Relaxed structures from a DFT study of Cd on Zn's site at the intrinsic stacking fault on (111) in ZnSe (F-43m)

They can include metastable forms and reference structures, such as a clean host or a free molecule. Learned potentials proposed many of the starting structures, and made any amorphous part.

A guest at one site (CdSe96Zn95), relaxed in r2SCAN:
192
Lattice="12.0207 -6.9402 0 0 13.8803 0 0 0 26.1967" pbc="T T T"
Se 6.01 -3.47 2.437
Se 10.019 -3.471 2.441
Se 0 0 2.44
Se 4.007 0 2.44
Se 8.013 0.001 2.437
Se 2.004 3.47 2.44
Se 6.009 3.469 2.441
Se 10.018 3.47 2.437
Se 0 6.939 2.437
Se 4.007 6.939 2.437
Se 8.015 6.941 2.437
Se 2.004 10.412 2.441
Zn 8.013 -4.626 3.251
Zn 2.004 -1.154 3.258
Zn 6.011 -1.157 3.254
Zn 10.016 -1.156 3.251
Zn 0.002 2.312 3.258
Zn 4.005 2.312 3.258
Zn 8.015 2.314 3.251
Zn 2.004 5.784 3.254
Zn 6.012 5.784 3.251
Zn 10.017 5.783 3.254
Zn 0 9.252 3.251
Zn 4.007 9.252 3.251
Se 8.01 -4.624 5.703
Se 2.004 -1.154 5.711
Se 6.01 -1.156 5.707
Se 10.013 -1.155 5.703
Se 0.002 2.312 5.711
Se 4.005 2.312 5.711
Se 8.018 2.317 5.703
Se 2.004 5.783 5.707
Se 6.015 5.785 5.703
Se 10.018 5.784 5.707
Se 0.001 9.249 5.703
Se 4.006 9.249 5.703
Zn 10.012 -5.78 6.515
Zn 8.012 -2.312 6.525
Zn 12.015 -2.311 6.515
Zn 2.004 1.157 6.542
Zn 6.016 1.16 6.516
Zn 10.017 1.157 6.522
Zn 4.013 4.629 6.516
Zn 8.016 4.628 6.525
Zn 2.004 8.095 6.525
Zn 6.011 8.097 6.522
Zn 0.001 11.561 6.515
Zn 4.007 11.561 6.516
Se 10.005 -5.777 8.966
Se 8.013 -2.313 8.979
Se 12.009 -2.306 8.966
Se 2.004 1.157 8.999
Se 6.023 1.163 8.966
Se 10.017 1.157 8.973
Se 4.019 4.634 8.966
Se 8.015 4.627 8.979
Se 2.004 8.096 8.979
Se 6.011 8.097 8.973
Se 0 11.553 8.966
Se 4.008 11.553 8.966
Zn 10.016 -3.469 9.804
Zn 4.029 -0.013 9.768
Zn 8.018 0 9.8
Zn 12.019 0.003 9.8
Zn 2.004 3.496 9.768
Zn 6.012 3.471 9.804
Zn 10.016 3.467 9.801
Zn 4.009 6.943 9.8
Zn 8.01 6.94 9.801
Zn 11.998 6.927 9.768
Zn 2.004 10.408 9.804
Zn 6.012 10.407 9.8
Se 4.136 -0.075 12.212
Se 2.003 3.619 12.213
Se 11.892 6.866 12.212
Se 10.024 -3.474 12.265
Se 8.04 -0.01 12.26
Se 12.016 0.028 12.26
Se 6.004 3.466 12.265
Se 9.995 3.452 12.26
Se 7.988 6.93 12.26
Se 4.012 6.968 12.26
Se 2.004 10.418 12.265
Se 6.032 10.393 12.26
Zn 8.021 -2.318 13.09
Zn 12.002 -2.274 13.093
Cd 2.004 1.157 13.091
Zn 6.053 1.153 13.093
Zn 10.017 1.157 13.098
Zn 8.006 4.622 13.09
Zn 11.996 4.591 13.093
Zn 4.025 4.666 13.093
Zn 2.003 8.105 13.09
Zn 6.01 8.097 13.098
Zn 9.975 8.093 13.093
Zn 4.031 11.532 13.093
Se 8.015 -2.314 15.55
Se 8.013 4.626 15.55
Se 2.004 8.098 15.55
Se 4.009 -2.315 15.552
Se 6.012 1.155 15.552
Se 10.017 1.157 15.555
Se 0 4.629 15.552
Se 4.007 4.629 15.552
Se 12.019 4.626 15.552
Se 6.01 8.097 15.555
Se 10.015 8.096 15.552
Se 2.003 1.157 15.707
Zn 6.012 -3.47 16.373
Zn 10.017 -3.47 16.371
Zn 4.03 -0.013 16.408
Zn 8.015 -0.001 16.373
Zn 2.003 3.497 16.408
Zn 6.01 3.47 16.371
Zn 10.016 3.47 16.373
Zn 0.001 6.942 16.373
Zn 4.006 6.942 16.373
Zn 8.013 6.939 16.373
Zn 11.997 6.927 16.408
Zn 2.003 10.41 16.371
Se 6.014 -3.471 18.826
Se 10.019 -3.471 18.824
Se 8.016 -0.003 18.826
Se 6.009 3.469 18.824
Se 10.014 3.469 18.826
Se 0.001 6.943 18.826
Se 4.006 6.943 18.826
Se 8.011 6.937 18.826
Se 2.003 10.412 18.824
Se 4.02 -0.008 18.855
Se 2.003 3.485 18.855
Se 12.008 6.933 18.855
Zn 8.016 -4.629 19.642
Zn 12.019 -4.626 19.65
Zn 10.021 -1.157 19.642
Zn 4.008 2.314 19.65
Zn 8.012 2.311 19.642
Zn 6.007 5.783 19.642
Zn -0.001 9.257 19.642
Zn 4.008 9.257 19.642
Zn 2.003 12.722 19.65
Zn 6.023 -1.164 19.659
Zn 2.003 5.797 19.659
Zn 10.005 5.776 19.659
Se 8.015 -4.628 22.096
Se 2.004 -1.158 22.102
Se 6.016 -1.16 22.108
Se 10.019 -1.157 22.095
Se -0.001 2.314 22.103
Se 4.008 2.314 22.103
Se 8.013 2.312 22.095
Se 2.003 5.79 22.108
Se 6.009 5.783 22.096
Se 10.012 5.78 22.108
Se 0 9.255 22.096
Se 4.007 9.255 22.095
Zn 10.017 -5.784 22.916
Zn 4.008 -2.314 22.916
Zn 8.02 -2.317 22.917
Zn 2.004 1.157 22.916
Zn 6.011 1.156 22.916
Zn 10.017 1.157 22.911
Zn 0 4.628 22.916
Zn 4.007 4.628 22.916
Zn 8.008 4.623 22.917
Zn 2.003 8.103 22.918
Zn 6.01 8.097 22.911
Zn -0.001 11.566 22.916
Se 10.017 -5.784 25.368
Se 4.007 -2.313 25.368
Se 8.017 -2.315 25.369
Se 2.003 1.157 25.369
Se 6.01 1.156 25.368
Se 10.017 1.157 25.364
Se 0 4.627 25.368
Se 4.007 4.627 25.368
Se 8.011 4.625 25.369
Se 2.004 8.1 25.369
Se 6.01 8.097 25.364
Se 0 11.567 25.368
Zn 6.011 -3.471 26.181
Zn 10.019 -3.471 26.186
Zn 0 0 26.184
Zn 4.007 0 26.184
Zn 8.014 0 26.181
Zn 2.004 3.47 26.184
Zn 6.008 3.469 26.186
Zn 10.017 3.47 26.181
Zn 0 6.941 26.181
Zn 4.007 6.941 26.181
Zn 8.013 6.94 26.181
Zn 2.004 10.413 26.186

A guest at one site (CdSe96Zn95), relaxed in r2SCAN:
192
Lattice="12.0207 -6.9402 0 0 13.8803 0 0 0 26.1967" pbc="T T T"
Se 6.002 -3.465 2.43
Se 10.017 -3.472 2.434
Se 0 0 2.437
Se 4.006 0.001 2.434
Se 8.014 0 2.441
Se 2.004 3.469 2.434
Se 6.02 3.475 2.43
Se 10.019 3.47 2.434
Se 0 6.929 2.43
Se 4.007 6.94 2.441
Se 8.015 6.941 2.434
Se 2.003 10.41 2.434
Zn 8.005 -4.621 3.236
Zn 4.017 2.319 3.236
Zn 0 9.242 3.236
Zn 2.004 -1.157 3.253
Zn 6.008 -1.154 3.255
Zn 10.017 -1.16 3.255
Zn 0.001 2.314 3.253
Zn 8.018 2.314 3.255
Zn 2.005 5.78 3.255
Zn 6.013 5.786 3.255
Zn 10.017 5.783 3.253
Zn 4.004 9.254 3.255
Se 7.993 -4.615 5.684
Se 2.002 -1.156 5.706
Se 6.005 -1.152 5.709
Se 10.017 -1.164 5.709
Se 0 2.311 5.706
Se 4.029 2.325 5.684
Se 8.021 2.316 5.708
Se 2.005 5.776 5.709
Se 6.017 5.788 5.709
Se 10.019 5.784 5.706
Se 0 9.229 5.684
Se 4 9.256 5.709
Zn 9.995 -5.77 6.489
Zn 4.004 -2.312 6.531
Zn 8.007 -2.31 6.524
Zn 10.018 1.149 6.523
Zn 2.027 1.17 6.489
Zn 6.017 1.161 6.524
Zn 0.001 4.623 6.531
Zn 4.014 4.63 6.523
Zn 8.018 4.629 6.531
Zn 2.003 8.089 6.524
Zn 6.004 8.101 6.524
Zn 0.001 11.54 6.489
Se 9.891 -5.71 8.928
Se 2.131 1.23 8.928
Se 0 11.42 8.928
Se 4.001 -2.31 8.986
Se 7.992 -2.298 8.978
Se 10.015 1.129 8.978
Se 6.036 1.168 8.978
Se 0 4.619 8.986
Se 4.03 4.643 8.978
Se 8.021 4.63 8.986
Se 2.007 8.069 8.978
Se 5.985 8.108 8.978
Zn 6.003 -3.465 9.81
Zn 9.993 -3.436 9.808
Cd 0.001 0 9.806
Zn 4.05 0.004 9.808
Zn 8.014 0 9.811
Zn 10.001 3.431 9.808
Zn 2.029 3.504 9.808
Zn 6.019 3.475 9.809
Zn 0.001 6.93 9.809
Zn 4.007 6.94 9.811
Zn 7.972 6.944 9.808
Zn 2.021 10.371 9.808
Se 6.01 -3.47 12.269
Se 10.016 -3.47 12.268
Se 4.008 0.001 12.268
Se 8.014 0 12.269
Se 2.005 3.471 12.268
Se 6.011 3.47 12.269
Se 10.018 3.468 12.268
Se 0 6.94 12.269
Se 4.007 6.94 12.269
Se 8.013 6.941 12.268
Se 2.004 10.409 12.268
Se 0 0 12.421
Zn 9.995 -5.771 13.129
Zn 4.007 -2.313 13.096
Zn 8.014 -2.313 13.095
Zn 2.026 1.17 13.13
Zn 6.012 1.156 13.095
Zn 10.017 1.156 13.095
Zn 0 4.626 13.095
Zn 4.007 4.628 13.095
Zn 8.014 4.627 13.096
Zn 2.004 8.096 13.095
Zn 6.01 8.096 13.095
Zn 0 11.54 13.129
Se 10.006 -5.777 15.582
Se 4.006 -2.313 15.555
Se 8.013 -2.312 15.553
Se 2.015 1.163 15.582
Se 6.012 1.157 15.553
Se 10.017 1.155 15.553
Se 0 4.625 15.555
Se 4.009 4.628 15.553
Se 8.015 4.627 15.555
Se 2.004 8.095 15.553
Se 6.009 8.097 15.553
Se 0 11.554 15.582
Zn 6.01 -3.47 16.372
Zn 10.015 -3.462 16.384
Zn 0 0 16.371
Zn 4.016 -0.002 16.383
Zn 8.014 0 16.372
Zn 2.006 3.479 16.383
Zn 6.011 3.47 16.372
Zn 10.011 3.463 16.383
Zn 0 6.939 16.372
Zn 4.007 6.94 16.372
Zn 8.005 6.938 16.383
Zn 2.01 10.404 16.383
Se 6.011 -3.471 18.825
Se 10.017 -3.467 18.833
Se 0 0 18.827
Se 4.01 -0.002 18.833
Se 8.014 0 18.825
Se 2.004 3.474 18.833
Se 6.01 3.469 18.825
Se 10.014 3.468 18.833
Se 0 6.941 18.825
Se 4.007 6.94 18.825
Se 8.011 6.938 18.833
Se 2.007 10.408 18.833
Zn 8.014 -4.627 19.644
Zn 2.003 -1.157 19.643
Zn 6.014 -1.159 19.645
Zn 10.018 -1.153 19.645
Zn 0 2.313 19.643
Zn 4.007 2.313 19.644
Zn 8.011 2.311 19.645
Zn 2.004 5.787 19.645
Zn 6.007 5.781 19.645
Zn 10.018 5.784 19.643
Zn 0 9.253 19.644
Zn 4.011 9.252 19.645
Se 8.014 -4.627 22.097
Se 2.003 -1.157 22.095
Se 6.012 -1.157 22.097
Se 10.017 -1.155 22.097
Se 0 2.313 22.095
Se 4.007 2.313 22.097
Se 8.013 2.312 22.097
Se 2.004 5.785 22.097
Se 6.009 5.783 22.097
Se 10.018 5.784 22.095
Se 0 9.253 22.097
Se 4.008 9.252 22.097
Zn 10.018 -5.784 22.912
Zn 4.007 -2.313 22.909
Zn 8.015 -2.314 22.913
Zn 2.004 1.156 22.912
Zn 6.01 1.156 22.913
Zn 10.017 1.157 22.913
Zn 0 4.626 22.909
Zn 4.006 4.627 22.913
Zn 8.014 4.627 22.909
Zn 2.004 8.098 22.913
Zn 6.011 8.096 22.913
Zn 0 11.567 22.911
Se 10.018 -5.784 25.364
Se 4.005 -2.312 25.36
Se 8.014 -2.313 25.366
Se 2.003 1.156 25.364
Se 6.011 1.156 25.366
Se 10.017 1.156 25.366
Se 0 4.624 25.36
Se 4.007 4.627 25.366
Se 8.016 4.628 25.36
Se 2.004 8.096 25.366
Se 6.01 8.097 25.366
Se 0 11.567 25.364
Zn 6.007 -3.468 26.176
Zn 10.018 -3.47 26.179
Zn 0 0 26.181
Zn 4.007 -0.001 26.179
Zn 8.014 0 26.184
Zn 2.003 3.47 26.179
Zn 6.014 3.472 26.176
Zn 10.017 3.47 26.179
Zn 0 6.936 26.176
Zn 4.007 6.94 26.184
Zn 8.015 6.94 26.179
Zn 2.004 10.411 26.179

A guest at one site (CdSe96Zn95), relaxed in r2SCAN:
192
Lattice="12.0207 -6.9402 0 0 13.8803 0 0 0 26.1967" pbc="T T T"
Se 6.014 -3.472 2.444
Se 10.018 -3.47 2.444
Se 0 0 2.444
Se 4.007 -0.001 2.444
Se 8.014 0 2.438
Se 2.004 3.47 2.444
Se 6.008 3.468 2.444
Se 10.017 3.47 2.444
Se 0 6.944 2.444
Se 4.007 6.94 2.438
Se 8.014 6.94 2.444
Se 2.004 10.41 2.444
Zn 8.017 -4.628 3.262
Zn 2.004 -1.157 3.26
Zn 6.012 -1.157 3.256
Zn 10.017 -1.156 3.256
Zn 0 2.313 3.26
Zn 4.005 2.312 3.262
Zn 8.014 2.312 3.256
Zn 2.004 5.784 3.256
Zn 6.01 5.783 3.256
Zn 10.018 5.784 3.26
Zn 0.001 9.256 3.262
Zn 4.008 9.253 3.256
Se 8.016 -4.628 5.714
Se 2.003 -1.157 5.713
Se 6.011 -1.156 5.708
Se 10.017 -1.157 5.708
Se 0 2.313 5.713
Se 4.005 2.312 5.714
Se 8.015 2.312 5.708
Se 2.005 5.783 5.708
Se 6.01 5.784 5.708
Se 10.018 5.784 5.713
Se 0 9.256 5.714
Se 4.007 9.253 5.708
Zn 10.02 -5.785 6.532
Zn 4.009 -2.314 6.521
Zn 8.013 -2.313 6.524
Zn 2.002 1.155 6.532
Zn 6.012 1.157 6.524
Zn 10.018 1.156 6.524
Zn 0.001 4.628 6.521
Zn 4.008 4.627 6.524
Zn 8.013 4.626 6.521
Zn 2.004 8.096 6.524
Zn 6.01 8.097 6.524
Zn 0.001 11.569 6.532
Se 10.019 -5.784 8.985
Se 4.01 -2.315 8.973
Se 8.012 -2.312 8.975
Se 2.003 1.156 8.985
Se 6.013 1.158 8.975
Se 10.018 1.154 8.975
Se 0.001 4.63 8.973
Se 4.01 4.628 8.975
Se 8.012 4.625 8.973
Se 2.004 8.094 8.975
Se 6.008 8.098 8.975
Se 0 11.568 8.985
Zn 6.011 -3.47 9.802
Zn 10.017 -3.465 9.792
Zn 0.001 0 9.819
Zn 4.013 -0.002 9.792
Zn 8.014 0 9.799
Zn 2.005 3.476 9.792
Zn 6.011 3.47 9.802
Zn 10.013 3.466 9.792
Zn 0.001 6.94 9.802
Zn 4.007 6.94 9.799
Zn 8.009 6.938 9.792
Zn 2.008 10.407 9.792
Se 10.017 -3.456 12.248
Se 4.02 -0.007 12.248
Se 2.004 3.484 12.248
Se 10.005 3.462 12.248
Se 8.002 6.933 12.248
Se 2.016 10.403 12.247
Se 6.013 -3.472 12.261
Se 0 0 12.282
Se 8.014 0 12.256
Se 6.009 3.468 12.261
Se 0 6.943 12.261
Se 4.007 6.94 12.256
Zn 9.995 -5.771 13.052
Zn 4.01 -2.315 13.086
Zn 8.013 -2.31 13.085
Zn 2.026 1.17 13.052
Zn 6.014 1.156 13.085
Zn 10.015 1.154 13.085
Zn 0 4.629 13.086
Zn 4.009 4.63 13.085
Zn 8.012 4.625 13.086
Zn 2.006 8.094 13.085
Zn 6.007 8.096 13.085
Zn 0 11.54 13.052
Se 9.888 -5.709 15.496
Se 4.003 -2.311 15.546
Se 7.994 -2.296 15.544
Se 10.013 1.13 15.544
Se 2.133 1.231 15.496
Se 6.036 1.165 15.544
Se 0 4.621 15.546
Se 4.028 4.644 15.544
Se 8.019 4.629 15.546
Se 2.009 8.07 15.544
Se 5.986 8.106 15.544
Se 0 11.417 15.496
Zn 6.005 -3.467 16.368
Zn 9.997 -3.434 16.371
Cd 0 0 16.367
Zn 4.049 0 16.371
Zn 8.014 0 16.377
Zn 9.997 3.433 16.371
Zn 2.025 3.506 16.371
Zn 6.017 3.473 16.369
Zn 0 6.933 16.368
Zn 4.007 6.94 16.377
Zn 7.972 6.94 16.371
Zn 2.025 10.373 16.371
Se 6.011 -3.471 18.822
Se 10.019 -3.468 18.825
Se 4.009 -0.002 18.825
Se 8.014 0 18.829
Se 2.003 3.472 18.825
Se 6.01 3.47 18.823
Se 10.015 3.47 18.825
Se 0 6.94 18.822
Se 4.007 6.94 18.829
Se 8.013 6.938 18.825
Se 2.007 10.41 18.825
Se 0 0 18.981
Zn 8.015 -4.627 19.64
Zn 6.012 -1.158 19.645
Zn 10.018 -1.155 19.645
Zn 4.007 2.313 19.64
Zn 8.013 2.313 19.645
Zn 2.003 5.785 19.645
Zn 6.01 5.782 19.645
Zn 0 9.254 19.64
Zn 4.009 9.253 19.645
Zn 2.027 -1.17 19.681
Zn 0 2.339 19.681
Zn 9.995 5.77 19.681
Se 8.016 -4.628 22.095
Se 2.017 -1.164 22.128
Se 6.013 -1.159 22.099
Se 10.019 -1.154 22.099
Se 0 2.328 22.128
Se 4.006 2.312 22.095
Se 8.011 2.313 22.099
Se 2.003 5.787 22.099
Se 6.008 5.781 22.099
Se 10.005 5.776 22.129
Se 0 9.255 22.095
Se 4.011 9.253 22.099
Zn 10.016 -5.782 22.922
Zn 4.02 -2.321 22.932
Zn 8.018 -2.315 22.914
Zn 2.006 1.157 22.922
Zn 6.008 1.154 22.914
Zn 10.017 1.16 22.914
Zn 0.001 4.641 22.931
Zn 4.004 4.626 22.914
Zn 8.002 4.62 22.931
Zn 2.005 8.1 22.914
Zn 6.013 8.094 22.914
Zn 0.001 11.565 22.922
Se 10.017 -5.783 25.375
Se 4.013 -2.317 25.381
Se 8.016 -2.314 25.367
Se 2.005 1.157 25.375
Se 6.009 1.155 25.367
Se 10.017 1.158 25.367
Se 0 4.633 25.381
Se 4.006 4.626 25.367
Se 8.009 4.623 25.381
Se 2.004 8.099 25.367
Se 6.012 8.096 25.367
Se 0 11.566 25.375
Zn 6.017 -3.474 26.19
Zn 10.018 -3.469 26.189
Zn 0 0 26.188
Zn 4.008 -0.001 26.189
Zn 8.014 0 26.182
Zn 2.004 3.471 26.189
Zn 6.005 3.467 26.19
Zn 10.017 3.47 26.189
Zn 0 6.947 26.19
Zn 4.007 6.94 26.182
Zn 8.014 6.939 26.189
Zn 2.005 10.41 26.189

A guest at one site (CdSe96Zn95), relaxed in r2SCAN:
192
Lattice="12.0207 -6.9402 0 0 13.8803 0 0 0 26.1967" pbc="T T T"
Zn 4.031 -0.013 0.028
Zn 2.004 3.498 0.028
Zn 11.998 6.927 0.027
Se 6.014 -3.471 2.445
Se 10.019 -3.471 2.442
Se 8.016 -0.002 2.445
Se 6.009 3.469 2.442
Se 10.015 3.469 2.445
Se 0.001 6.943 2.445
Se 4.006 6.943 2.445
Se 8.012 6.938 2.445
Se 2.004 10.412 2.442
Se 4.02 -0.007 2.475
Se 2.004 3.485 2.475
Se 12.008 6.933 2.475
Zn 8.016 -4.629 3.26
Zn 12.019 -4.626 3.269
Zn 6.023 -1.164 3.278
Zn 10.021 -1.157 3.261
Zn 4.009 2.314 3.269
Zn 8.012 2.311 3.261
Zn 2.004 5.798 3.278
Zn 6.008 5.783 3.26
Zn 10.005 5.776 3.278
Zn 0 9.257 3.26
Zn 4.008 9.257 3.26
Zn 2.004 12.722 3.269
Se 8.015 -4.628 5.714
Se 2.004 -1.158 5.721
Se 6.016 -1.16 5.727
Se 10.019 -1.157 5.714
Se -0.001 2.314 5.721
Se 4.008 2.314 5.721
Se 8.013 2.312 5.714
Se 2.004 5.79 5.727
Se 6.009 5.783 5.714
Se 10.012 5.78 5.727
Se 0 9.255 5.714
Se 4.007 9.255 5.714
Zn 10.017 -5.784 6.535
Zn 4.008 -2.314 6.535
Zn 8.02 -2.317 6.536
Zn 2.004 1.157 6.534
Zn 6.012 1.156 6.535
Zn 10.018 1.157 6.529
Zn 0 4.628 6.535
Zn 4.007 4.628 6.535
Zn 8.009 4.624 6.536
Zn 2.004 8.103 6.536
Zn 6.011 8.097 6.529
Zn 0 11.566 6.535
Se 10.017 -5.783 8.986
Se 4.007 -2.314 8.987
Se 8.016 -2.314 8.987
Se 2.004 1.157 8.986
Se 6.011 1.157 8.987
Se 10.018 1.157 8.981
Se 0 4.627 8.986
Se 4.008 4.627 8.987
Se 8.012 4.626 8.987
Se 2.004 8.099 8.987
Se 6.011 8.097 8.981
Se 0 11.567 8.986
Zn 6.011 -3.471 9.805
Zn 10.019 -3.471 9.809
Zn 0 0 9.806
Zn 4.007 0 9.806
Zn 8.015 0 9.805
Zn 2.004 3.47 9.806
Zn 6.01 3.469 9.809
Zn 10.018 3.469 9.805
Zn 0 6.941 9.805
Zn 4.008 6.941 9.805
Zn 8.013 6.941 9.805
Zn 2.004 10.412 9.809
Se 10.017 -3.47 12.266
Se 0.001 0 12.264
Se 4.007 0 12.264
Se 8.015 0.002 12.262
Se 12.019 0 12.262
Se 2.004 3.47 12.264
Se 6.011 3.47 12.266
Se 10.019 3.469 12.262
Se 4.009 6.94 12.262
Se 8.013 6.942 12.262
Se 2.004 10.409 12.266
Se 6.01 10.409 12.262
Zn 10.017 -5.784 13.086
Zn 4.008 -2.313 13.086
Zn 8.011 -2.312 13.083
Zn 2.004 1.157 13.089
Zn 6.011 1.156 13.086
Zn 10.018 1.157 13.09
Zn 0.001 4.627 13.086
Zn 4.007 4.627 13.086
Zn 8.017 4.629 13.083
Zn 2.004 8.093 13.083
Zn 6.011 8.097 13.09
Zn 0 11.567 13.086
Se 10.018 -5.782 15.543
Se 4.006 -2.314 15.543
Se 8.005 -2.308 15.539
Se 2.004 1.157 15.546
Se 6.01 1.158 15.543
Se 10.018 1.157 15.548
Se 0 4.626 15.543
Se 4.008 4.626 15.543
Se 8.023 4.632 15.539
Se 2.004 8.086 15.539
Se 6.011 8.097 15.548
Se 0.002 11.567 15.543
Zn 10.008 -3.465 16.347
Zn 6.021 3.476 16.347
Zn 2.004 10.399 16.347
Zn 6.008 -3.469 16.365
Zn 0 0 16.363
Zn 4.008 0 16.363
Zn 8.012 0.002 16.365
Zn 2.004 3.471 16.363
Zn 10.021 3.471 16.365
Zn -0.001 6.937 16.365
Zn 4.008 6.937 16.365
Zn 8.017 6.943 16.365
Se 6.004 -3.468 18.818
Se 9.997 -3.458 18.794
Se 0.002 0.001 18.816
Se 4.006 0.001 18.816
Se 8.009 0.004 18.818
Se 2.004 3.468 18.816
Se 6.032 3.482 18.794
Se 10.024 3.472 18.818
Se -0.001 6.933 18.818
Se 4.009 6.933 18.818
Se 8.02 6.945 18.818
Se 2.004 10.386 18.794
Zn 8.008 -4.623 19.634
Zn 11.998 -4.614 19.599
Zn 6.008 -1.155 19.638
Zn 10.011 -1.153 19.634
Zn 4.03 2.327 19.599
Zn 8.021 2.317 19.634
Zn 2.004 5.78 19.638
Zn 6.017 5.787 19.634
Zn 10.021 5.785 19.638
Zn 0.001 9.246 19.634
Zn 4.007 9.246 19.634
Zn 2.004 12.697 19.599
Se 11.895 -4.554 22.039
Se 4.134 2.387 22.039
Se 2.004 12.577 22.039
Se 6.006 -1.154 22.094
Se 9.997 -1.141 22.088
Se 8.039 2.324 22.088
Se 12.018 2.287 22.088
Se 2.004 5.778 22.093
Se 6.032 5.8 22.088
Se 10.023 5.786 22.093
Se 4.011 9.227 22.088
Se 7.99 9.264 22.088
Zn 8.007 -2.309 22.913
Zn 11.999 -2.278 22.912
Cd 2.004 1.156 22.914
Zn 6.052 1.158 22.912
Zn 10.018 1.157 22.917
Zn 8.022 4.631 22.913
Zn 12.001 4.59 22.912
Zn 4.03 4.662 22.912
Zn 2.004 8.089 22.913
Zn 6.011 8.097 22.917
Zn 9.976 8.098 22.913
Zn 4.027 11.53 22.913
Se 4.009 -2.314 25.368
Se 8.015 -2.314 25.367
Se 6.012 1.155 25.368
Se 10.018 1.157 25.371
Se 0.001 4.629 25.367
Se 4.007 4.629 25.367
Se 8.014 4.627 25.367
Se 12.019 4.626 25.367
Se 2.004 8.097 25.367
Se 6.011 8.097 25.371
Se 10.016 8.095 25.368
Se 2.004 1.157 25.527
Zn 6.012 -3.47 26.188
Zn 10.018 -3.47 26.185
Zn 8.015 -0.001 26.188
Zn 6.01 3.47 26.185
Zn 10.017 3.47 26.188
Zn 0.001 6.941 26.188
Zn 4.007 6.941 26.188
Zn 8.013 6.939 26.188
Zn 2.004 10.411 26.184
